Relaxed structures: Pbcn Mo2C(010) on P63mc Ru7B3(10-10)

3 cells of Mo2C(010) on 2 of Ru7B3(10-10), with [100] along [0001]; the film is strained by −0.4% and −4.6% in the plane and +2.6% along its normal. The learned potential PET-MAD placed the film on the substrate, for up to three pairs of terminations. DFT then relaxed up to 6 Å on each side of the interface, with the rest of the substrate held and the rest of the film rigid, and the same atoms of each slab alone.

The interface (24 B, 24 C, 48 Mo and 56 Ru atoms), relaxed in r2SCAN+rVV10:
152
Lattice="4.6995 0 0 0 14.9073 0 0 0 38.4" pbc="T T F"
Ru 3.181 1.348 7.16
Ru 3.178 6.097 7.159
Ru 3.181 8.801 7.16
Ru 3.178 13.551 7.159
B 1.236 5.39 7.447
B 1.236 12.844 7.447
B 1.238 2.057 7.453
B 1.238 9.511 7.453
Ru 0.914 7.45 7.754
Ru 0.914 14.904 7.754
Ru 2.284 3.725 8.268
Ru 2.284 11.179 8.268
B 3.606 7.449 8.611
B 3.606 14.902 8.611
Ru 4.648 2.34 9.078
Ru 4.648 5.108 9.076
Ru 4.648 9.794 9.078
Ru 4.648 12.562 9.076
Ru 2.317 1.415 9.639
Ru 2.315 6.034 9.64
Ru 2.317 8.869 9.639
Ru 2.315 13.487 9.64
B 1.246 3.726 10.102
B 1.246 11.18 10.102
Ru 0.02 0 10.434
Ru 0.02 7.453 10.434
Ru 3.187 3.725 10.994
Ru 3.187 11.179 10.994
B 3.599 1.609 11.345
B 3.599 5.843 11.344
B 3.599 9.062 11.345
B 3.599 13.297 11.344
Ru 0.839 2.356 11.765
Ru 0.84 5.098 11.764
Ru 0.839 9.81 11.765
Ru 0.84 12.551 11.764
Ru 2.355 0 11.999
Ru 2.355 7.454 11.999
Ru 0.005 0 13.11
Ru 0.005 7.454 13.11
Ru 3.18 2.366 13.339
Ru 3.18 5.087 13.339
Ru 3.18 9.82 13.339
Ru 3.18 12.541 13.339
B 1.246 1.601 13.799
B 1.224 5.829 13.781
B 1.248 9.061 13.772
B 1.286 13.336 13.779
Ru 0.826 3.71 14.099
Ru 0.868 11.203 14.111
Ru 2.341 7.428 14.695
Ru 2.373 0.027 14.756
B 3.626 3.649 15.046
B 3.596 11.201 14.979
Ru 4.685 1.401 15.527
Ru 4.655 6.024 15.497
Ru 4.684 8.874 15.479
Ru 0.005 13.536 15.48
Ru 2.291 5.068 15.982
Ru 2.357 9.801 15.971
Ru 2.368 12.592 16.014
Ru 2.345 2.309 16.191
B 1.173 7.487 16.535
B 1.221 0.048 16.641
Ru 4.695 11.26 16.807
Ru 4.661 3.658 16.956
Ru 3.15 7.505 17.336
Ru 3.272 14.85 17.403
B 3.583 5.339 17.607
B 3.628 9.547 17.718
B 3.428 2.043 18.095
Ru 0.86 6.088 18.135
Ru 0.854 13.438 18.092
Ru 0.792 8.889 18.162
Ru 0.728 1.373 18.283
Ru 2.341 11.094 18.3
Ru 2.235 3.77 18.449
B 3.33 12.971 18.406
Ru 0.046 11.221 19.45
Ru 3.22 6.017 19.536
Mo 4.557 3.795 19.772
C 1.661 9.877 19.782
C 0.446 5.758 20.201
C 0.758 0.88 20.289
Mo 1.472 7.641 20.343
Mo 3.653 9.037 20.259
Mo 4.236 14.151 20.292
Mo 2.079 2.386 20.526
Mo 2.094 12.527 20.482
C 0.652 3.365 21.761
Mo 1.708 5.079 21.783
C 0.337 8.418 21.823
C 0.608 13.3 21.835
Mo 1.841 0.016 21.909
Mo 4.201 1.698 21.892
Mo 4.051 6.626 21.934
Mo 1.593 10.068 21.875
Mo 4.077 11.672 21.973
C 2.975 0.892 23.431
Mo 1.772 2.55 23.411
Mo 4.136 4.195 23.408
C 2.863 5.833 23.419
Mo 1.645 7.516 23.388
Mo 3.993 9.149 23.408
C 2.846 10.821 23.425
Mo 4.16 14.132 23.443
Mo 1.717 12.505 23.454
Mo 1.727 0.079 24.943
Mo 4.128 1.725 24.943
C 2.921 3.382 24.94
Mo 1.693 5.021 24.923
Mo 4.086 6.687 24.941
C 2.858 8.322 24.943
Mo 1.67 9.99 24.946
C 2.921 13.321 24.945
Mo 4.091 11.645 24.956
C 0.549 0.889 26.508
Mo 1.75 2.552 26.501
Mo 4.052 4.192 26.501
C 0.549 5.858 26.508
Mo 1.75 7.521 26.501
Mo 4.052 9.161 26.501
C 0.549 10.827 26.508
Mo 1.75 12.491 26.501
Mo 4.052 14.13 26.501
Mo 1.752 0.075 28.021
Mo 4.048 1.699 28.02
C 0.55 3.371 28.015
Mo 1.752 5.044 28.021
Mo 4.048 6.668 28.02
C 0.55 8.34 28.015
Mo 1.752 10.013 28.021
Mo 4.048 11.637 28.02
C 0.55 13.309 28.015
C 2.899 0.885 29.639
Mo 1.656 2.539 29.616
Mo 4.141 4.202 29.612
C 2.899 5.854 29.639
Mo 1.656 7.508 29.616
Mo 4.141 9.171 29.612
C 2.899 10.823 29.639
Mo 1.656 12.477 29.616
Mo 4.141 14.14 29.612
Mo 4.154 1.869 30.889
Mo 1.64 4.868 30.885
Mo 4.154 6.838 30.889
Mo 1.64 9.837 30.885
Mo 4.154 11.807 30.889
Mo 1.64 14.806 30.885
C 2.903 3.372 31.264
C 2.903 8.341 31.264
C 2.903 13.31 31.264

The strained slab of Pbcn Mo2C(010) alone (24 C and 48 Mo atoms), relaxed in r2SCAN+rVV10:
72
Lattice="4.6995 0 0 0 14.9073 0 0 0 25.6" pbc="T T F"
C 2.059 9.739 7.169
C 0.593 0.81 7.454
C 0.602 6.006 7.476
Mo 4.117 9.573 7.656
Mo 1.94 11.846 7.692
Mo 1.857 2.354 7.763
Mo 4.025 4.425 7.751
Mo 1.789 7.643 7.768
Mo 4.056 14.161 7.757
C 0.675 13.157 8.899
Mo 4.033 1.702 8.961
C 0.573 3.377 8.963
Mo 1.821 5.035 8.957
Mo 3.993 6.777 9.005
Mo 1.871 14.824 8.956
C 0.476 8.395 9.072
Mo 4.042 11.616 9.122
Mo 1.743 10.002 9.302
C 2.925 0.862 10.562
Mo 1.708 2.537 10.599
Mo 4.15 4.184 10.616
C 2.92 5.85 10.584
Mo 4.176 14.116 10.605
Mo 1.686 7.502 10.672
Mo 4.125 9.165 10.698
C 2.951 10.842 10.745
Mo 1.715 12.483 10.668
Mo 4.123 1.694 12.14
C 2.928 3.358 12.112
Mo 1.728 5.019 12.139
Mo 4.122 6.654 12.142
C 2.937 13.328 12.124
Mo 1.747 0.077 12.154
C 2.922 8.311 12.153
Mo 1.718 9.973 12.215
Mo 4.134 11.678 12.201
C 0.577 0.881 13.717
Mo 1.778 2.544 13.711
Mo 4.079 4.184 13.71
C 0.577 5.85 13.717
Mo 1.778 7.514 13.711
Mo 4.079 9.153 13.71
C 0.577 10.819 13.717
Mo 1.778 12.483 13.711
Mo 4.079 14.122 13.71
Mo 1.78 0.067 15.231
Mo 4.076 1.691 15.23
C 0.578 3.363 15.225
Mo 1.78 5.036 15.231
Mo 4.076 6.66 15.23
C 0.578 8.332 15.225
Mo 1.78 10.005 15.231
Mo 4.076 11.629 15.23
C 0.578 13.302 15.225
C 2.927 0.877 16.849
Mo 1.684 2.531 16.826
Mo 4.168 4.194 16.822
C 2.927 5.846 16.849
Mo 1.684 7.5 16.826
Mo 4.168 9.163 16.822
C 2.927 10.815 16.849
Mo 1.684 12.469 16.826
Mo 4.168 14.132 16.822
Mo 4.181 1.861 18.099
Mo 1.668 4.86 18.095
Mo 4.181 6.83 18.099
Mo 1.668 9.829 18.095
Mo 4.181 11.799 18.099
Mo 1.668 14.799 18.095
C 2.931 3.364 18.474
C 2.931 8.333 18.474
C 2.931 13.302 18.474

The interface (24 B, 24 C, 48 Mo and 56 Ru atoms), relaxed in r2SCAN+rVV10:
152
Lattice="4.6995 0 0 0 14.9073 0 0 0 38.4" pbc="T T F"
Ru 4.494 3.723 7.179
Ru 4.494 11.177 7.179
Ru 3.14 1.412 7.408
B 1.051 2.009 7.438
B 1.043 5.44 7.432
Ru 3.135 6.035 7.404
Ru 3.14 8.865 7.408
B 1.051 9.462 7.438
B 1.043 12.893 7.432
Ru 3.135 13.489 7.404
Ru 0.876 7.452 8.05
Ru 0.876 14.905 8.05
Ru 2.194 3.724 8.325
Ru 2.194 11.177 8.325
B 3.547 7.448 8.83
B 3.547 14.902 8.83
Ru 4.657 2.343 9.345
Ru 4.656 5.108 9.343
Ru 4.657 9.796 9.345
Ru 4.656 12.562 9.343
Ru 2.295 1.428 9.899
Ru 2.293 6.022 9.901
Ru 2.295 8.882 9.899
Ru 2.293 13.476 9.901
B 1.32 3.728 10.302
B 1.32 11.182 10.302
Ru 0.004 0 10.648
Ru 0.004 7.453 10.648
Ru 3.165 3.726 11.287
Ru 3.165 11.18 11.287
B 3.594 1.61 11.575
B 3.594 5.843 11.575
B 3.594 9.064 11.575
B 3.594 13.296 11.575
Ru 0.83 2.366 12.009
Ru 0.83 5.087 12.009
Ru 0.83 9.82 12.009
Ru 0.83 12.541 12.009
Ru 2.355 0 12.239
Ru 2.355 7.454 12.239
Ru 0.005 0 13.35
Ru 0.005 7.454 13.35
Ru 3.199 2.379 13.61
Ru 3.186 5.052 13.592
Ru 3.186 9.871 13.575
Ru 3.182 12.555 13.594
B 1.257 1.61 14.021
B 1.246 5.828 13.992
B 1.286 9.059 14
B 1.258 13.318 14.049
Ru 0.878 3.717 14.317
Ru 0.848 11.202 14.327
Ru 2.347 7.403 14.911
Ru 2.345 0.043 14.987
B 3.687 11.219 15.318
B 3.816 3.717 15.437
Ru 4.632 5.981 15.645
Ru 4.646 8.894 15.647
Ru 4.676 1.453 15.707
Ru 4.662 13.522 15.731
Ru 2.316 9.768 16.203
Ru 2.375 2.405 16.325
Ru 2.31 5.076 16.346
Ru 2.332 12.588 16.328
B 1.147 7.491 16.65
B 1.189 14.894 16.871
Ru 4.549 11.182 17.294
Ru 4.481 3.736 17.472
Ru 3.18 7.468 17.479
Ru 3.256 0.086 17.629
Ru 0.749 6.105 18.158
B 3.451 9.462 18.18
B 3.413 12.873 18.186
Ru 0.782 1.462 18.281
B 3.312 5.55 18.345
Ru 0.783 8.825 18.288
Ru 0.7 13.513 18.386
B 3.266 2.071 18.466
Ru 2.168 11.087 18.471
Ru 2.092 3.89 18.854
Mo 4.447 0.331 20.326
Mo 4.514 5.176 20.34
Mo 2.022 6.882 20.265
C 0.968 8.617 20.332
Mo 4.587 10.304 20.276
C 0.859 3.491 20.383
C 0.894 13.64 20.44
Mo 2.03 1.83 20.527
Mo 2.046 12.012 20.584
C 3.305 6.12 21.785
Mo 2.13 4.417 21.852
Mo 4.528 7.749 21.923
Mo 2.133 9.422 21.928
C 3.36 11.047 21.88
C 3.317 1.09 21.965
Mo 4.507 2.742 22.02
Mo 4.48 12.741 22.034
Mo 2.053 14.392 22.084
Mo 4.506 5.281 23.387
Mo 2.104 6.908 23.354
C 3.308 8.568 23.437
Mo 4.523 10.219 23.398
Mo 4.487 0.303 23.5
Mo 2.087 1.982 23.47
C 3.28 3.645 23.457
Mo 2.11 11.874 23.484
C 3.286 13.547 23.525
C 0.951 1.142 25.031
Mo 4.446 2.803 25.016
Mo 2.149 4.455 25.019
C 0.963 6.099 24.98
Mo 4.465 7.741 24.991
Mo 2.153 9.393 24.996
C 0.947 11.041 25.013
Mo 4.469 12.705 25.024
Mo 2.156 14.394 25.056
Mo 4.451 0.302 26.529
Mo 2.152 1.951 26.528
C 0.952 3.611 26.538
Mo 4.451 5.271 26.529
Mo 2.152 6.92 26.528
C 0.952 8.58 26.538
Mo 4.451 10.24 26.529
Mo 2.152 11.889 26.528
C 0.952 13.549 26.538
C 3.3 1.126 28.085
Mo 4.493 2.781 28.102
Mo 2.109 4.44 28.104
C 3.3 6.096 28.085
Mo 4.493 7.75 28.102
Mo 2.109 9.409 28.104
C 3.3 11.065 28.085
Mo 4.493 12.719 28.102
Mo 2.109 14.378 28.104
Mo 4.518 0.303 29.596
Mo 2.09 1.944 29.603
C 3.303 3.61 29.648
Mo 4.518 5.272 29.596
Mo 2.09 6.913 29.603
C 3.303 8.579 29.648
Mo 4.518 10.241 29.596
Mo 2.09 11.882 29.603
C 3.303 13.548 29.648
Mo 4.639 2.787 31.019
Mo 1.959 4.43 31.018
Mo 4.639 7.756 31.019
Mo 1.959 9.399 31.018
Mo 4.639 12.725 31.019
Mo 1.959 14.368 31.018
C 0.947 1.124 31.256
C 0.947 6.093 31.256
C 0.947 11.062 31.256

The strained slab of Pbcn Mo2C(010) alone (24 C and 48 Mo atoms), relaxed in r2SCAN+rVV10:
72
Lattice="4.6995 0 0 0 14.9073 0 0 0 24" pbc="T T F"
C 0.964 3.636 6.497
C 0.964 8.605 6.497
C 0.964 13.575 6.497
Mo 4.695 0.346 6.712
Mo 1.956 1.97 6.715
Mo 4.694 5.315 6.712
Mo 1.956 6.939 6.715
Mo 4.694 10.283 6.712
Mo 1.955 11.907 6.715
C 3.325 1.157 8.067
C 3.325 6.126 8.068
C 3.325 11.095 8.067
Mo 4.54 2.816 8.224
Mo 2.106 4.468 8.217
Mo 4.539 7.785 8.224
Mo 2.106 9.438 8.217
Mo 4.539 12.754 8.224
Mo 2.106 14.407 8.217
Mo 4.536 0.324 9.641
Mo 2.108 1.99 9.642
Mo 4.536 5.293 9.641
Mo 2.108 6.959 9.642
Mo 4.536 10.262 9.641
Mo 2.108 11.928 9.642
C 3.32 3.642 9.707
C 3.32 8.611 9.707
C 3.32 13.58 9.706
C 0.972 1.157 11.23
Mo 4.471 2.808 11.244
Mo 2.172 4.476 11.245
C 0.972 6.126 11.23
Mo 4.471 7.777 11.244
Mo 2.172 9.445 11.245
C 0.972 11.095 11.23
Mo 4.471 12.746 11.244
Mo 2.172 14.414 11.245
Mo 4.471 0.333 12.756
Mo 2.172 1.982 12.756
C 0.972 3.642 12.766
Mo 4.471 5.302 12.756
Mo 2.172 6.951 12.756
C 0.972 8.611 12.766
Mo 4.471 10.271 12.756
Mo 2.172 11.92 12.756
C 0.972 13.58 12.766
C 3.32 1.157 14.313
Mo 4.513 2.812 14.329
Mo 2.129 4.471 14.331
C 3.32 6.126 14.313
Mo 4.513 7.781 14.329
Mo 2.129 9.44 14.331
C 3.32 11.095 14.313
Mo 4.513 12.75 14.329
Mo 2.129 14.409 14.331
Mo 4.538 0.334 15.823
Mo 2.11 1.975 15.831
Mo 4.538 5.303 15.823
Mo 2.11 6.944 15.831
Mo 4.538 10.272 15.823
Mo 2.11 11.913 15.831
C 3.323 3.641 15.876
C 3.323 8.61 15.876
C 3.323 13.579 15.876
Mo 4.659 2.817 17.246
Mo 1.979 4.461 17.245
Mo 4.659 7.787 17.246
Mo 1.979 9.43 17.245
Mo 4.659 12.756 17.246
Mo 1.979 14.399 17.245
C 0.967 1.154 17.483
C 0.967 6.123 17.483
C 0.967 11.093 17.483

The interface (24 B, 24 C, 48 Mo and 56 Ru atoms), relaxed in r2SCAN+rVV10:
152
Lattice="4.6995 0 0 0 14.9073 0 0 0 38.4" pbc="T T F"
Ru 4.494 3.723 7.219
Ru 4.494 11.177 7.219
Ru 3.14 1.412 7.448
Ru 3.135 6.035 7.444
Ru 3.14 8.865 7.448
Ru 3.135 13.489 7.444
B 1.051 2.009 7.478
B 1.043 5.44 7.473
B 1.051 9.462 7.478
B 1.043 12.893 7.473
Ru 0.876 7.452 8.09
Ru 0.876 14.905 8.09
Ru 2.194 3.724 8.366
Ru 2.194 11.177 8.366
B 3.547 7.448 8.87
B 3.547 14.902 8.87
Ru 4.657 2.343 9.385
Ru 4.656 5.108 9.383
Ru 4.657 9.796 9.385
Ru 4.656 12.562 9.383
Ru 2.295 1.428 9.939
Ru 2.293 6.022 9.941
Ru 2.295 8.882 9.939
Ru 2.293 13.476 9.941
B 1.32 3.728 10.342
B 1.32 11.182 10.342
Ru 0.004 0 10.688
Ru 0.004 7.453 10.688
Ru 3.165 3.726 11.328
Ru 3.165 11.18 11.328
B 3.594 1.61 11.616
B 3.594 5.843 11.615
B 3.594 9.064 11.616
B 3.594 13.296 11.615
Ru 0.83 2.366 12.05
Ru 0.83 5.087 12.05
Ru 0.83 9.82 12.05
Ru 0.83 12.541 12.05
Ru 2.355 0 12.28
Ru 2.355 7.454 12.28
Ru 0.005 0 13.39
Ru 0.005 7.454 13.39
Ru 3.157 2.411 13.639
Ru 3.156 5.098 13.647
Ru 3.203 9.81 13.626
Ru 3.208 12.522 13.61
B 1.295 13.324 14.034
B 1.206 1.655 14.058
B 1.195 5.828 14.098
B 1.258 9.059 14.076
Ru 0.872 11.18 14.349
Ru 0.789 3.746 14.388
Ru 2.346 0.084 14.957
Ru 2.352 7.422 14.98
B 3.714 11.179 15.312
B 3.625 3.758 15.426
Ru 4.601 1.458 15.725
Ru 4.696 13.527 15.716
Ru 4.604 6.045 15.797
Ru 0.031 8.825 15.782
Ru 2.366 12.628 16.216
Ru 2.397 9.773 16.291
Ru 2.267 2.356 16.376
Ru 2.267 5.157 16.417
B 1.168 0.048 16.766
B 1.212 7.379 16.886
Ru 4.666 11.18 17.219
Ru 4.439 3.716 17.398
Ru 3.186 0.05 17.559
Ru 3.199 7.485 17.821
B 3.588 12.906 18.035
B 3.505 9.567 18.124
Ru 0.682 1.406 18.313
B 3.245 5.354 18.305
Ru 0.86 13.567 18.347
B 3.273 2.045 18.356
Ru 0.568 6.016 18.419
Ru 0.848 8.916 18.389
Ru 2.313 11.322 18.452
Ru 2.045 3.743 18.957
C 0.779 14.551 20.148
C 0.786 4.697 20.203
Mo 4.351 3 20.278
Mo 2.122 1.24 20.405
Mo 2.145 6.263 20.423
Mo 4.247 7.931 20.425
C 0.733 9.543 20.371
Mo 4.103 12.962 20.427
Mo 2.046 11.053 20.673
Mo 4.298 0.443 21.799
C 0.814 2.101 21.782
Mo 2.047 3.754 21.776
C 0.792 7.046 21.822
C 0.67 12.083 21.817
Mo 1.945 13.695 21.814
Mo 4.327 5.39 21.853
Mo 4.275 10.364 21.934
Mo 1.975 8.697 21.963
Mo 1.94 1.293 23.404
Mo 4.367 2.908 23.395
C 3.156 4.562 23.388
Mo 1.948 6.215 23.422
C 3.123 14.535 23.368
Mo 4.356 7.892 23.453
C 3.123 9.556 23.471
Mo 1.883 11.222 23.487
Mo 4.321 12.886 23.462
Mo 4.34 0.447 24.918
C 3.148 2.105 24.917
Mo 1.942 3.755 24.928
Mo 4.348 5.405 24.927
C 3.135 7.055 24.932
C 3.123 12.055 24.945
Mo 1.929 13.723 24.928
Mo 1.926 8.713 24.951
Mo 4.329 10.383 24.96
Mo 1.984 1.282 26.494
Mo 4.286 2.922 26.493
C 0.784 4.588 26.5
Mo 1.984 6.252 26.494
Mo 4.286 7.891 26.493
C 0.784 9.557 26.5
Mo 1.984 11.221 26.494
Mo 4.286 12.86 26.493
C 0.784 14.526 26.5
Mo 4.283 0.429 28.012
C 0.784 2.101 28.007
Mo 1.986 3.774 28.013
Mo 4.283 5.398 28.012
C 0.784 7.07 28.007
Mo 1.986 8.743 28.013
Mo 4.283 10.367 28.012
C 0.784 12.04 28.007
Mo 1.986 13.712 28.013
Mo 1.89 1.269 29.609
Mo 4.375 2.932 29.605
C 3.134 4.584 29.632
Mo 1.89 6.238 29.609
Mo 4.375 7.901 29.605
C 3.134 9.553 29.632
Mo 1.89 11.207 29.609
Mo 4.375 12.87 29.605
C 3.134 14.522 29.632
Mo 4.388 0.599 30.882
Mo 1.875 3.598 30.878
Mo 4.388 5.568 30.882
Mo 1.875 8.567 30.878
Mo 4.388 10.537 30.882
Mo 1.875 13.537 30.878
C 3.138 2.102 31.256
C 3.138 7.071 31.256
C 3.138 12.04 31.256
